Relaxed structures from a DFT study of an ordered monolayer of the thiol C8H18S (R-SH → RS* + H*, R = octyl, H* on a surface anion) on bare wurtzite ZnO(10-10)

They can include metastable forms, forms that only their symmetry keeps from distorting, and reference structures, such as a clean host or a free molecule. Many lattices were held, and may come from another functional. Learned potentials proposed many of the starting structures, and made any amorphous part.

A slab (24 C, 54 H, 32 O, 3 S and 32 Zn atoms), relaxed in rev-vdW-DF2 with the first 32 atoms held:
145
Lattice="-9.677 5.1962 0 -3.2257 -5.1962 0 0 0 42" pbc="T T F"
O -4.84 -3.225 1
O -11.292 1.971 1
O -8.066 1.971 1
O -4.84 1.972 1
Zn -11.295 0.163 1.344
Zn -8.07 0.163 1.344
Zn -4.844 0.163 1.344
Zn -1.618 0.163 1.344
Zn -6.453 -2.618 1.815
Zn -3.227 -2.618 1.815
Zn -9.678 2.578 1.815
Zn -6.453 2.578 1.815
O -9.682 -0.655 1.964
O -6.457 -0.655 1.964
O -3.231 -0.655 1.964
O -9.682 4.541 1.964
O -6.449 -3.256 3.765
O -3.223 -3.256 3.765
O -9.674 1.941 3.765
O -6.449 1.941 3.765
Zn -9.678 -0.017 3.878
Zn -6.452 -0.017 3.878
Zn -3.227 -0.017 3.878
Zn -9.678 5.179 3.878
Zn -4.836 -2.64 4.675
Zn -11.287 2.556 4.675
Zn -8.061 2.556 4.675
Zn -4.836 2.556 4.675
O -11.29 -0.666 4.758
O -8.065 -0.666 4.758
O -4.839 -0.666 4.758
O -1.613 -0.666 4.758
O -4.845 -3.268 6.601
Zn -1.611 -0.052 6.647
Zn -11.288 -0.025 6.646
Zn -4.847 -0.032 6.643
O -8.079 1.95 6.581
O -4.825 1.941 6.567
O -11.285 1.963 6.627
Zn -8.049 -0.034 6.654
Zn -6.443 2.569 7.526
Zn -6.467 -2.669 7.603
Zn -3.246 -2.67 7.597
O -6.433 -0.691 7.589
O -3.231 -0.679 7.606
O -9.682 -0.629 7.611
Zn -9.655 2.518 7.636
O -9.673 4.524 7.62
O -6.422 1.873 9.329
Zn -3.247 -0.014 9.433
O -6.501 -3.262 9.497
O -3.27 -3.249 9.515
Zn -9.548 -0.059 9.517
Zn -6.533 -0.083 9.48
Zn -9.653 5.169 9.462
O -9.606 1.959 9.566
O -11.274 -0.712 10.447
O -1.606 -0.74 10.4
O -8.032 -0.728 10.465
O -4.811 -0.73 10.487
Zn -4.872 -2.768 10.631
Zn -11.291 2.424 10.563
Zn -7.926 2.399 10.559
Zn -4.919 2.537 10.562
H -1.721 -0.286 11.293
H -11.211 -0.24 11.327
H -4.818 -0.324 11.384
S -6.478 1.951 12.347
S -2.579 1.368 12.408
S -11.45 1.607 12.65
H -8.935 -0.973 12.731
H -9.72 3.328 12.837
C -9.554 -1.676 13.314
H -10.561 -1.241 13.405
C -10.086 2.523 13.499
H -9.246 1.83 13.673
H -4.202 -1.497 13.8
C -5.055 -3.469 14.037
H -4.052 -3.92 14.067
H -5.934 -1.488 14.202
C -4.975 -1.996 14.416
H -7.994 -2.426 14.624
H -1.78 -1.422 14.589
C -8.963 -1.9 14.702
H -2.472 1.191 14.756
C -10.588 3.126 14.806
H -8.037 0.049 14.858
H -9.148 4.744 14.899
H -9.739 0.011 15.344
H -6.405 2.639 15.292
C -8.787 -0.552 15.411
H -10.962 2.312 15.457
C -9.521 3.931 15.552
H -8.651 3.283 15.773
C -4.634 -1.874 15.905
H -3.721 0.09 15.881
H -3.688 -2.413 16.107
H -5.455 0.108 16.222
C -4.519 -0.445 16.431
H -5.414 -2.404 16.487
H -1.262 -0.038 16.628
C -8.383 -0.646 16.882
C -10.059 4.525 16.854
H -7.428 -1.197 16.982
H -11.88 0.968 16.987
H -7.469 1.313 17.007
H -9.138 -1.241 17.432
H -9.2 1.293 17.368
C -8.257 0.735 17.531
H -10.432 3.705 17.499
C -12.26 0.151 17.632
H -11.384 -0.482 17.873
C -4.218 -0.414 17.93
H -3.274 1.532 17.995
H -3.285 -0.979 18.126
H -5.014 1.564 18.307
H -5.02 -0.96 18.466
C -4.089 0.99 18.515
H -4.022 -3.811 18.673
C -3.15 -4.448 18.92
C -7.95 0.706 19.027
H -11.412 2.373 19.06
H -7.003 0.162 19.205
H -7.04 2.662 19.155
H -8.788 2.661 19.415
H -8.736 0.126 19.55
H -0.314 -0.068 19.562
C -7.86 2.103 19.645
C -11.81 1.571 19.711
H -10.946 0.929 19.969
C -3.815 0.992 20.02
H -6.108 -2.237 20.123
H -2.884 0.429 20.219
H -7.856 -2.224 20.445
H -4.622 0.436 20.535
C -6.928 -2.797 20.604
H -3.561 -2.339 20.742
C -2.719 -3.009 20.981
C -7.637 2.081 21.156
H -6.715 1.536 21.414
H -1.968 -2.42 21.531
H -7.553 3.098 21.57
H -3.098 -3.789 21.661
H -6.726 -2.819 21.686
H -8.474 1.578 21.669

A slab (24 C, 54 H, 32 O, 3 S and 32 Zn atoms), relaxed in rev-vdW-DF2 with the first 32 atoms held:
145
Lattice="12.9026 0 0 0 5.1962 0 0 0 42" pbc="T T F"
O 1.611 1.972 1
O 4.837 1.972 1
O 8.062 1.972 1
O 11.288 1.972 1
Zn 1.607 0.163 1.344
Zn 4.833 0.163 1.344
Zn 8.059 0.163 1.344
Zn 11.284 0.163 1.344
Zn 3.224 2.578 1.815
Zn 6.45 2.578 1.815
Zn 9.675 2.578 1.815
Zn 12.901 2.578 1.815
O 3.22 4.541 1.964
O 6.446 4.541 1.964
O 9.671 4.541 1.964
O 12.897 4.541 1.964
O 0.003 1.941 3.765
O 3.228 1.941 3.765
O 6.454 1.941 3.765
O 9.68 1.941 3.765
Zn -0.001 5.179 3.878
Zn 3.225 5.179 3.878
Zn 6.45 5.179 3.878
Zn 9.676 5.179 3.878
Zn 1.616 2.556 4.675
Zn 4.841 2.556 4.675
Zn 8.067 2.556 4.675
Zn 11.293 2.556 4.675
O 1.612 4.53 4.758
O 4.838 4.53 4.758
O 8.064 4.53 4.758
O 11.289 4.53 4.758
O 8.02 1.927 6.574
O 11.328 1.932 6.56
O 1.621 1.955 6.614
O 4.838 1.955 6.627
Zn 1.628 5.168 6.643
Zn 11.297 5.156 6.644
Zn 8.047 5.141 6.657
Zn 4.857 5.164 6.658
Zn 9.673 2.516 7.486
Zn 3.23 2.548 7.62
Zn 12.894 2.534 7.594
O 0.018 4.529 7.616
O 3.228 4.546 7.638
O 6.44 4.527 7.637
O 9.693 4.498 7.55
Zn 6.462 2.529 7.657
O 9.711 1.846 9.298
Zn 9.568 5.093 9.441
Zn 0.001 5.179 9.447
O 12.839 1.948 9.496
O 3.182 1.971 9.542
Zn 6.588 5.128 9.545
Zn 3.264 5.195 9.482
O 6.499 1.923 9.561
O 4.857 4.458 10.445
O 11.316 4.458 10.444
Zn 11.194 2.383 10.545
Zn 8.201 2.502 10.522
O 8.103 4.43 10.461
O 1.628 4.504 10.471
Zn 4.867 2.433 10.609
Zn 1.57 2.458 10.626
H 11.264 4.838 11.349
H 4.932 4.913 11.341
H 1.552 4.971 11.356
S 9.702 1.888 12.304
S 0.707 1.547 12.518
S 4.699 1.427 12.622
H 9.218 4.168 12.97
H 6.65 2.852 13.066
H 10.946 3.771 13.186
C 9.918 3.401 13.341
H 2.492 2.778 13.586
C 5.92 2.309 13.69
C 1.573 2.303 13.957
H 4.617 3.992 14.026
H 0.322 4.067 14.041
H 6.479 1.542 14.251
H 1.892 1.471 14.607
C 5.189 3.262 14.629
C 0.715 3.297 14.732
C 9.719 3.131 14.827
H 8.718 2.697 15.004
H 6.855 4.596 14.998
H 10.451 2.375 15.167
H 4.444 2.691 15.215
H 12.742 2.781 15.171
H 9.102 5.146 15.316
H 2.378 4.523 15.364
H 10.847 4.9 15.352
C 6.109 4.022 15.583
C 9.884 4.427 15.626
C 1.538 3.977 15.833
H 4.752 0.485 15.868
H 0.213 0.48 16.062
H 6.686 3.309 16.203
H 2.005 3.207 16.478
C 5.329 4.971 16.494
C 0.736 4.941 16.706
H 6.958 1.136 16.901
C 9.834 4.241 17.142
H 4.574 4.392 17.062
H 2.389 1.058 17.171
H 12.844 4.385 17.24
H 8.882 3.753 17.428
C 6.21 0.549 17.47
H 10.636 3.546 17.458
H 10.915 0.866 17.573
H 9.161 1.051 17.58
C 1.612 0.487 17.716
H 4.858 2.212 17.781
C 9.977 0.371 17.89
H 0.27 2.161 18.02
H 6.792 5.032 18.085
H 2.161 4.947 18.335
C 5.427 1.483 18.392
C 0.838 1.433 18.633
H 7.077 2.809 18.819
H 4.669 0.901 18.949
H 2.494 2.757 19.04
H 0.08 0.858 19.2
C 9.969 0.237 19.412
C 6.317 2.234 19.382
C 1.737 2.189 19.612
H 4.96 3.909 19.724
H 10.798 4.769 19.73
H 9.038 4.927 19.737
H 11.008 2.095 19.779
H 9.252 2.233 19.822
H 6.882 1.5 19.988
H 0.377 3.861 19.95
C 10.092 1.583 20.126
H 2.305 1.459 20.219
C 5.541 3.173 20.305
C 0.967 3.134 20.533
H 4.829 2.611 20.932
H 6.213 3.73 20.977
H 0.264 2.579 21.176
H 1.644 3.703 21.19
C 10.12 1.456 21.648
H 10.974 0.84 21.978
H 9.202 0.973 22.022
H 10.205 2.439 22.137

A slab (32 O and 32 Zn atoms), relaxed in rev-vdW-DF2 with the first 32 atoms held:
64
Lattice="12.9026 0 0 0 5.1962 0 0 0 42" pbc="T T F"
O 1.611 1.972 1
O 4.837 1.972 1
O 8.062 1.972 1
O 11.288 1.972 1
Zn 1.607 0.163 1.344
Zn 4.833 0.163 1.344
Zn 8.059 0.163 1.344
Zn 11.284 0.163 1.344
Zn 3.224 2.578 1.815
Zn 6.45 2.578 1.815
Zn 9.676 2.578 1.815
Zn 12.901 2.578 1.815
O 3.22 4.541 1.964
O 6.446 4.541 1.964
O 9.672 4.541 1.964
O 12.897 4.541 1.964
O 0.003 1.941 3.765
O 3.228 1.941 3.765
O 6.454 1.941 3.765
O 9.68 1.941 3.765
Zn -0.001 5.179 3.878
Zn 3.225 5.179 3.878
Zn 6.45 5.179 3.878
Zn 9.676 5.179 3.878
Zn 1.616 2.556 4.675
Zn 4.841 2.556 4.675
Zn 8.067 2.556 4.675
Zn 11.293 2.556 4.675
O 1.612 4.53 4.758
O 4.838 4.53 4.758
O 8.064 4.53 4.758
O 11.289 4.53 4.758
O 1.615 1.933 6.588
O 4.84 1.932 6.588
O 8.066 1.934 6.588
O 11.292 1.933 6.588
Zn 1.616 5.141 6.675
Zn 4.842 5.14 6.676
Zn 8.068 5.142 6.675
Zn 11.293 5.141 6.675
Zn 0.002 2.565 7.518
Zn 3.227 2.566 7.517
Zn 6.452 2.565 7.517
Zn 9.679 2.565 7.518
O 0.003 4.54 7.635
O 3.228 4.54 7.635
O 6.455 4.54 7.634
O 9.68 4.54 7.635
O 0.002 1.935 9.453
O 3.228 1.935 9.452
O 6.454 1.935 9.452
O 9.679 1.934 9.453
Zn 0.002 5.156 9.608
Zn 3.227 5.156 9.61
Zn 6.454 5.156 9.609
Zn 9.679 5.155 9.609
Zn 1.615 2.746 10.136
Zn 4.841 2.746 10.136
Zn 8.066 2.745 10.136
Zn 11.292 2.745 10.136
O 1.615 4.571 10.486
O 4.841 4.57 10.485
O 8.067 4.57 10.487
O 11.293 4.57 10.486

A slab (24 C, 54 H, 32 O, 3 S and 32 Zn atoms), relaxed in rev-vdW-DF2 with the first 32 atoms held:
145
Lattice="12.9026 0 0 0 5.1962 0 0 0 42" pbc="T T F"
O 1.611 1.972 1
O 4.837 1.972 1
O 8.062 1.972 1
O 11.288 1.972 1
Zn 1.607 0.163 1.344
Zn 4.833 0.163 1.344
Zn 8.059 0.163 1.344
Zn 11.284 0.163 1.344
Zn 3.224 2.578 1.815
Zn 6.45 2.578 1.815
Zn 9.675 2.578 1.815
Zn 12.901 2.578 1.815
O 3.22 4.541 1.964
O 6.446 4.541 1.964
O 9.671 4.541 1.964
O 12.897 4.541 1.964
O 0.003 1.941 3.765
O 3.228 1.941 3.765
O 6.454 1.941 3.765
O 9.68 1.941 3.765
Zn -0.001 5.179 3.878
Zn 3.225 5.179 3.878
Zn 6.45 5.179 3.878
Zn 9.676 5.179 3.878
Zn 1.616 2.556 4.675
Zn 4.841 2.556 4.675
Zn 8.067 2.556 4.675
Zn 11.293 2.556 4.675
O 1.612 4.53 4.758
O 4.838 4.53 4.758
O 8.064 4.53 4.758
O 11.289 4.53 4.758
O 8.049 1.925 6.584
O 11.312 1.931 6.551
O 1.635 1.964 6.614
O 4.833 1.958 6.626
Zn 1.621 5.178 6.641
Zn 11.282 5.158 6.641
Zn 8.055 5.136 6.663
Zn 4.85 5.169 6.651
Zn 9.69 2.507 7.547
Zn 6.473 2.526 7.632
Zn 12.883 2.545 7.559
Zn 3.236 2.558 7.631
O 0.012 4.54 7.608
O 6.429 4.522 7.622
O 9.693 4.494 7.57
O 3.222 4.557 7.643
Zn 12.847 0.009 9.43
O 9.78 1.846 9.367
O 12.833 1.966 9.436
Zn 3.271 0.024 9.473
O 6.511 1.904 9.522
Zn 6.566 5.113 9.529
Zn 9.576 5.1 9.464
O 3.216 1.997 9.578
O 8.084 4.412 10.417
Zn 1.546 2.464 10.537
Zn 8.189 2.481 10.524
O 1.612 4.535 10.46
O 4.822 4.472 10.477
O 11.322 4.458 10.498
Zn 4.945 2.439 10.631
Zn 11.241 2.374 10.695
H 1.583 4.924 11.365
H 4.835 4.939 11.367
H 11.26 4.887 11.38
S 0.474 1.738 12.424
S 9.553 1.99 12.38
S 5.21 1.498 12.671
H 8.844 4.288 12.683
H 3.349 3.037 12.988
H 12.668 3.996 12.954
C 9.397 3.578 13.317
C 0.374 3.241 13.48
H 10.407 3.987 13.484
H 1.385 3.664 13.588
C 3.951 2.409 13.666
H 3.261 1.673 14.111
H 5.302 3.984 14.272
H 7.728 2.852 14.478
C 4.583 3.288 14.742
C 8.692 3.364 14.652
H 7.758 0.117 14.788
H 11.721 2.432 14.751
H 2.956 4.7 14.767
C 12.682 2.969 14.855
H 11.79 4.933 15.027
H 9.295 2.686 15.287
H 9.409 0.069 15.41
H 0.453 2.3 15.424
H 5.161 2.657 15.444
C 8.46 4.693 15.379
C 3.514 4.081 15.496
C 12.479 4.288 15.606
H 0.537 4.837 15.64
H 2.772 3.384 15.934
H 4.792 0.498 16.158
H 2.386 1.171 16.543
C 4.055 4.993 16.594
H 6.984 3.953 16.784
C 7.932 4.523 16.804
H 6.986 1.267 16.947
H 10.989 3.565 17.005
C 11.946 4.123 17.027
H 11.003 0.867 17.159
C 2.945 0.58 17.297
H 4.61 4.391 17.34
H 8.642 3.905 17.389
C 7.714 0.66 17.52
H 8.659 1.239 17.506
H 12.646 3.499 17.615
C 11.743 0.27 17.727
H 12.688 0.845 17.687
H 2.212 5.065 17.725
H 4.165 2.235 17.969
H 1.753 2.852 18.336
C 3.443 1.513 18.398
C 7.232 0.519 18.963
H 6.287 5.139 18.982
H 4.009 0.929 19.149
C 2.316 2.275 19.095
H 6.31 2.47 19.069
C 11.29 0.153 19.181
H 10.36 4.749 19.233
H 10.3 2.069 19.257
H 1.596 1.55 19.52
H 7.962 5.113 19.54
C 7.019 1.863 19.662
H 7.969 2.428 19.664
C 11.054 1.511 19.842
H 11.982 2.11 19.783
H 3.549 3.932 19.797
H 12.048 4.783 19.76
C 2.811 3.215 20.193
H 1.985 3.795 20.637
H 3.301 2.653 21.005
H 5.544 1.176 21.116
C 6.503 1.721 21.093
C 10.602 1.404 21.296
H 9.672 0.816 21.379
H 6.342 2.702 21.567
H 7.216 1.159 21.719
H 10.412 2.395 21.738
H 11.366 0.902 21.913

A slab (16 C, 36 H, 24 O, 2 S and 24 Zn atoms), relaxed in rev-vdW-DF2 with the first 24 atoms held:
102
Lattice="9.677 0 0 0 5.1962 0 0 0 42" pbc="T T F"
O 1.611 1.972 1
O 4.837 1.972 1
O 8.062 1.972 1
Zn 1.607 0.163 1.344
Zn 4.833 0.163 1.344
Zn 8.059 0.163 1.344
Zn 3.224 2.578 1.815
Zn 6.45 2.578 1.815
Zn 9.676 2.578 1.815
O 3.22 4.541 1.964
O 6.446 4.541 1.964
O 9.671 4.541 1.964
O 0.003 1.941 3.765
O 3.228 1.941 3.765
O 6.454 1.941 3.765
Zn -0.001 5.179 3.878
Zn 3.225 5.179 3.878
Zn 6.45 5.179 3.878
Zn 1.616 2.556 4.675
Zn 4.841 2.556 4.675
Zn 8.067 2.556 4.675
O 1.612 4.53 4.758
O 4.838 4.53 4.758
O 8.064 4.53 4.758
O 1.554 1.936 6.581
O 4.891 1.944 6.575
O 8.071 1.953 6.637
Zn 4.851 5.165 6.641
Zn 1.58 5.149 6.655
Zn 8.085 5.162 6.652
Zn 3.22 2.538 7.455
O 3.232 4.518 7.541
Zn 6.458 2.536 7.633
O 6.458 4.531 7.618
Zn 0 2.534 7.679
O 9.661 4.533 7.657
O 3.238 1.88 9.276
Zn 3.098 5.124 9.42
Zn 6.488 5.182 9.447
O 0.028 1.935 9.604
O 6.422 1.957 9.573
Zn 0.098 5.132 9.566
O 4.852 4.49 10.408
Zn 4.725 2.42 10.48
Zn 1.736 2.55 10.5
O 8.056 4.44 10.452
O 1.644 4.481 10.47
Zn 8.097 2.426 10.689
H 4.816 4.847 11.322
H 7.973 4.937 11.332
S 3.252 1.983 12.27
S 7.645 1.365 12.649
H 3.288 4.396 12.594
H 0.346 0.825 12.943
C 3.408 3.527 13.258
H 5.573 3.398 13.352
C 9.198 1.12 13.615
H 0.231 3.158 13.803
H 2.545 3.546 13.939
C 4.714 3.538 14.038
H 5.07 0.474 14.176
H 8.984 0.257 14.269
C 9.583 2.329 14.463
H 4.736 2.66 14.709
H 1.901 1.622 14.944
C 4.927 4.812 14.857
H 8.687 2.695 14.998
H 7.016 4.381 15.175
C 1.005 1.995 15.479
H 4.023 5.034 15.456
H 1.637 4.055 15.745
C 6.136 4.677 15.781
H 6.736 1.555 15.853
H 0.664 1.156 16.116
C 1.387 3.178 16.374
H 5.96 3.844 16.489
C 6.459 0.751 16.563
H 3.438 2.57 16.702
H 0.51 3.485 16.975
H 8.477 0.158 17.074
H 5.546 1.104 17.084
C 2.561 2.877 17.307
C 7.578 0.557 17.586
H 8.227 2.617 17.597
H 3.216 4.924 17.566
H 2.314 2.005 17.941
C 2.953 4.055 18.199
C 7.953 1.837 18.332
H 7.28 4.977 18.317
H 4.968 3.362 18.535
H 0.313 1.234 18.824
H 2.075 4.37 18.799
H 7.063 2.224 18.862
C 4.12 3.739 19.136
H 4.898 0.573 19.303
C 9.094 1.634 19.327
H 9.38 2.577 19.82
H 3.833 2.911 19.81
C 4.575 4.944 19.958
H 8.809 0.916 20.114
H 3.758 0.131 20.592
H 5.419 4.691 20.62

A slab (16 C, 36 H, 24 O, 2 S and 24 Zn atoms), relaxed in rev-vdW-DF2 with the first 24 atoms held:
102
Lattice="-6.4513 5.1962 0 -3.2257 -5.1962 0 0 0 42" pbc="T T F"
O -4.84 -3.225 1
O -8.066 1.972 1
O -4.84 1.972 1
Zn -8.07 0.163 1.344
Zn -4.844 0.163 1.344
Zn -1.618 0.163 1.344
Zn -3.227 -2.618 1.815
Zn -6.453 2.578 1.815
Zn -3.227 2.578 1.815
O -6.457 -0.655 1.964
O -3.231 -0.655 1.964
O -6.457 4.541 1.964
O -3.223 -3.256 3.765
O -6.449 1.941 3.765
O -3.223 1.941 3.765
Zn -6.452 -0.017 3.878
Zn -3.227 -0.017 3.878
Zn -6.452 5.179 3.878
Zn -4.836 -2.64 4.675
Zn -8.061 2.556 4.675
Zn -4.836 2.556 4.675
O -8.065 -0.666 4.758
O -4.839 -0.666 4.758
O -1.613 -0.666 4.758
O -4.826 -3.264 6.57
Zn -8.073 -0.03 6.648
Zn -4.832 -0.027 6.649
O -8.05 1.952 6.625
O -4.866 1.954 6.584
Zn -1.605 -0.047 6.651
Zn -3.225 2.583 7.503
Zn -3.239 -2.673 7.591
O -3.214 -0.695 7.568
O -6.46 -0.618 7.62
O -6.448 4.516 7.64
Zn -6.439 2.514 7.654
O -3.239 1.885 9.307
Zn -3.325 -0.074 9.442
O -3.267 -3.27 9.498
Zn -6.34 -0.03 9.523
Zn -6.439 5.166 9.479
O -6.398 1.984 9.612
O -4.816 -0.729 10.437
Zn -4.93 -2.658 10.481
O -8.05 -0.71 10.483
O -1.613 -0.704 10.463
Zn -8.105 2.434 10.583
Zn -4.69 2.422 10.585
H -1.718 -0.289 11.349
H -7.995 -0.254 11.369
S -3.144 1.86 12.307
S -8.496 1.593 12.635
H -5.633 -1.058 12.734
H -6.921 3.427 13.051
C -5.894 -1.911 13.382
C -7.579 2.808 13.686
H -2.796 -1.014 13.772
H -4.962 -2.251 13.866
H -7.819 -1.086 13.931
C -6.921 -1.499 14.427
H -6.923 2.242 14.365
C -2.097 -1.512 14.47
H -5.84 0.349 14.699
H -0.863 0.259 14.661
H -4.022 2.824 15.022
H -2.716 -2.163 15.117
C -1.392 -0.455 15.323
C -6.301 -0.431 15.337
H -3.161 0.759 15.605
H -8.107 0.693 15.739
H -5.464 -0.881 15.906
H -0.613 -0.935 15.946
C -2.369 0.299 16.227
C -7.277 0.231 16.309
H -4.447 -3.075 16.427
H -6.078 2.018 16.524
H -2.884 -0.427 16.887
H -7.744 -0.538 16.955
C -4.922 -3.828 17.086
C -6.594 1.287 17.18
H -1.89 -2.673 17.515
H -3.476 2.541 17.483
H -4.096 -4.288 17.662
H -5.795 0.809 17.778
C -7.542 2.041 18.112
C -2.651 2.071 18.052
H -4.714 -1.316 18.257
H -6.314 3.808 18.278
H -3.129 1.317 18.709
H -8.056 1.323 18.781
C -5.184 -2.071 18.916
C -6.828 3.099 18.955
H -2.113 -0.824 19.31
H -6.966 -0.892 19.367
H -4.354 -2.546 19.471
H -6.03 2.614 19.547
C -6.13 -1.379 19.897
C -1.315 -1.327 19.883
H -5.611 -0.607 20.487
H -0.777 -0.556 20.457
H -6.567 -2.104 20.604
H -1.803 -2.004 20.604

A slab (16 C, 36 H, 24 O, 2 S and 24 Zn atoms), relaxed in rev-vdW-DF2 with the first 24 atoms held:
102
Lattice="-6.4513 5.1962 0 -3.2257 -5.1962 0 0 0 42" pbc="T T F"
O -4.84 -3.225 1
O -8.066 1.972 1
O -4.84 1.972 1
Zn -8.07 0.163 1.344
Zn -4.844 0.163 1.344
Zn -1.618 0.163 1.344
Zn -3.227 -2.618 1.815
Zn -6.453 2.578 1.815
Zn -3.227 2.578 1.815
O -6.457 -0.655 1.964
O -3.231 -0.655 1.964
O -6.457 4.541 1.964
O -3.223 -3.256 3.765
O -6.449 1.941 3.765
O -3.223 1.941 3.765
Zn -6.452 -0.017 3.878
Zn -3.227 -0.017 3.878
Zn -6.452 5.179 3.878
Zn -4.836 -2.64 4.675
Zn -8.061 2.556 4.675
Zn -4.836 2.556 4.675
O -8.065 -0.666 4.758
O -4.839 -0.666 4.758
O -1.613 -0.666 4.758
O -4.831 -3.26 6.604
Zn -8.063 -0.003 6.637
Zn -4.843 -0.039 6.643
O -4.849 1.936 6.56
O -8.061 1.976 6.621
Zn -1.617 -0.053 6.659
Zn -3.235 -2.673 7.633
O -6.461 -0.67 7.6
O -3.247 -0.684 7.595
Zn -3.248 2.529 7.552
Zn -6.418 2.574 7.582
O -6.427 4.57 7.624
Zn -6.462 -0.003 9.425
O -6.352 1.941 9.445
O -3.309 1.948 9.413
Zn -0.076 -0.056 9.525
Zn -3.157 -0.023 9.458
O -3.234 -3.249 9.579
O -4.849 -0.709 10.443
O -1.644 -0.67 10.424
Zn -4.909 -2.807 10.52
O -8.045 -0.695 10.511
Zn -8.006 2.603 10.483
Zn -4.83 2.424 10.748
H -4.822 -0.362 11.36
H -8.035 -0.202 11.367
S -6.948 1.861 12.397
S -2.941 1.879 12.385
H -1.434 -1.168 12.968
H -6.514 -0.992 13.049
H -4.01 -1.215 13.209
H -5.453 4.192 13.448
C -6.067 -1.882 13.524
C -7.375 3.244 13.552
C -4.674 -1.533 14.038
C -6.132 3.801 14.227
H -1.631 -2.357 14.295
H -6.707 -2.142 14.38
H -4.2 -2.425 14.487
H -5.307 0.452 14.585
H -3.716 -4.651 14.73
H -5.592 2.974 14.725
H -2.831 0.457 14.917
C -4.806 -0.408 15.071
H -7.682 0.628 15.102
C -6.413 4.913 15.238
C -3.504 0.071 15.704
H -5.491 -0.745 15.872
C -8.358 0.242 15.889
H -0.647 -0.655 16.022
H -2.98 -0.784 16.174
H -4.306 1.993 16.281
H -7.821 -0.604 16.362
H -2.688 -3.022 16.463
H -5.044 -3.092 16.672
C -3.761 1.152 16.755
H -6.646 2.246 16.84
C -8.606 1.326 16.936
C -2.507 1.695 17.435
H -4.448 0.754 17.526
C -7.337 1.848 17.609
H -2.84 -4.259 17.711
H -1.961 0.865 17.922
H -6.594 -1.599 17.981
H -6.8 1.007 18.091
H -1.719 -1.437 18.165
H -4.101 -1.436 18.432
C -6.045 -2.423 18.473
H -5.67 3.901 18.58
C -7.621 2.931 18.65
C -4.804 -1.864 19.164
H -3.511 2.358 19.227
C -6.366 3.479 19.323
H -1.855 -2.671 19.416
H -4.266 -2.654 19.713
H -5.063 -1.072 19.886
H -5.828 2.684 19.865
H -6.608 4.273 20.047

A slab (8 C, 18 H, 16 O, 1 S and 16 Zn atoms), relaxed in rev-vdW-DF2 with the first 16 atoms held:
59
Lattice="6.4513 0 0 0 5.1962 0 0 0 42" pbc="T T F"
O 1.611 1.972 1
O 4.837 1.972 1
Zn 1.607 0.163 1.344
Zn 4.833 0.163 1.344
Zn 3.224 2.578 1.815
Zn 6.45 2.578 1.815
O 3.22 4.541 1.964
O 6.446 4.541 1.964
O 0.003 1.941 3.765
O 3.228 1.941 3.765
Zn 3.225 5.179 3.878
Zn 6.45 5.179 3.878
Zn 1.616 2.556 4.675
Zn 4.841 2.556 4.675
O 1.612 4.53 4.758
O 4.838 4.53 4.758
O 1.675 1.948 6.595
O 4.788 1.94 6.591
Zn 4.806 5.152 6.65
Zn 1.642 5.162 6.657
Zn 0.003 2.538 7.465
O 0.003 4.521 7.538
Zn 3.237 2.539 7.685
O 3.22 4.537 7.678
O 0.005 1.89 9.301
Zn 6.328 5.123 9.409
Zn 3.345 5.144 9.577
O 3.257 1.952 9.653
O 1.591 4.491 10.409
Zn 1.534 2.42 10.467
Zn 4.996 2.571 10.542
O 4.882 4.493 10.504
H 1.478 4.862 11.312
S 0.143 1.859 12.291
H 2.547 3.625 12.768
H 0.087 4.167 13.05
C 0.52 3.236 13.451
C 2.017 3.38 13.711
H 2.433 2.408 14.039
H 4.279 5.035 14.014
H 1.847 0.209 14.446
H 6.444 3.009 14.393
C 2.325 4.456 14.753
C 3.823 4.675 14.958
H 4.306 3.703 15.18
H 6.099 1.004 15.394
H 1.858 4.176 15.716
H 3.642 1.434 15.864
C 4.123 0.462 16.088
C 5.612 0.685 16.337
H 6.089 4.92 16.61
H 1.467 2.199 16.801
H 3.649 0.1 17.022
H 5.438 2.682 17.143
C 5.889 1.714 17.434
C 0.927 1.901 17.715
H 1.383 0.963 18.071
H 5.37 1.406 18.361
H 1.107 2.674 18.48

A slab (8 C, 18 H, 16 O, 1 S and 16 Zn atoms), relaxed in rev-vdW-DF2 with the first 16 atoms held:
59
Lattice="6.4513 0 0 0 5.1962 0 0 0 42" pbc="T T F"
O 1.611 1.972 1
O 4.837 1.972 1
Zn 1.607 0.163 1.344
Zn 4.833 0.163 1.344
Zn 3.224 2.578 1.815
Zn 6.45 2.578 1.815
O 3.22 4.541 1.964
O 6.446 4.541 1.964
O 0.003 1.941 3.765
O 3.228 1.941 3.765
Zn 3.225 5.179 3.878
Zn 6.45 5.179 3.878
Zn 1.616 2.556 4.675
Zn 4.841 2.556 4.675
O 1.612 4.53 4.758
O 4.838 4.53 4.758
O 1.619 1.934 6.583
O 4.837 1.946 6.605
Zn 1.615 5.148 6.656
Zn 4.838 5.155 6.656
Zn 0.022 2.544 7.559
Zn 3.208 2.545 7.572
O 0.004 4.532 7.609
O 3.224 4.533 7.618
O 0.039 1.923 9.462
O 3.196 1.931 9.484
Zn 3.28 5.147 9.522
Zn 6.396 5.143 9.513
Zn 4.853 2.683 10.144
O 1.614 4.437 10.407
O 4.84 4.534 10.482
Zn 1.613 2.445 10.641
H 1.571 4.932 11.3
H 3.8 0.875 12.643
S 1.398 1.339 12.584
H 3.79 3.372 12.748
C 3.087 1.392 13.312
C 3.573 2.793 13.67
H 5.608 2.15 14.046
H 5.684 4.651 14.026
H 3.011 0.778 14.225
H 2.763 3.341 14.188
C 4.82 2.733 14.556
C 5.384 4.101 14.938
H 0.934 0.752 15.447
H 0.925 3.405 15.381
H 4.594 4.708 15.422
H 4.573 2.173 15.478
C 0.128 3.988 15.883
C 0.689 0.138 16.335
H 2.709 4.646 16.675
H 2.73 1.996 16.822
H 6.289 3.395 16.772
H 6.355 0.7 16.879
C 1.927 0.008 17.224
C 2.482 1.355 17.683
H 1.68 4.584 18.105
H 3.394 1.237 18.289
H 1.742 1.901 18.291
